Relaxed structures from a DFT study of gaseous SiF2(NH2); name: amidodifluorosilicon

They can include metastable forms and fragments. An ion may have rearranged or come apart. Learned potentials proposed many of the starting structures.

The neutral form of SiF2(NH2) (2 F, 2 H, 1 N and 1 Si atoms, doublet), relaxed in ωB97X-D3(BJ):
6
pbc="F F F"
Si -0.305 0.148 0.812
F 0.779 1.186 1.365
F -1.66 0.933 0.484
N 0.288 -0.47 -0.665
H -0.334 -0.972 -1.281
H 1.231 -0.826 -0.715

The cation of SiF2(NH2) (2 F, 2 H, 1 N and 1 Si atoms, charge +1, singlet), relaxed in ωB97X-D3(BJ):
6
pbc="F F F"
Si -0.228 0.472 0.503
F 0.752 1.118 1.493
F -1.705 0.868 0.625
N 0.278 -0.58 -0.619
H -0.347 -1.023 -1.283
H 1.249 -0.855 -0.719

The anion of SiF2(NH2) (2 F, 2 H, 1 N and 1 Si atoms, charge -1, singlet), relaxed in ωB97X-D3(BJ):
6
pbc="F F F"
Si -0.005 -0.01 1.046
F 0.438 1.611 0.965
F -1.646 0.27 0.725
N 0.572 -0.461 -0.595
H 0.136 0.045 -1.362
H 0.504 -1.454 -0.779
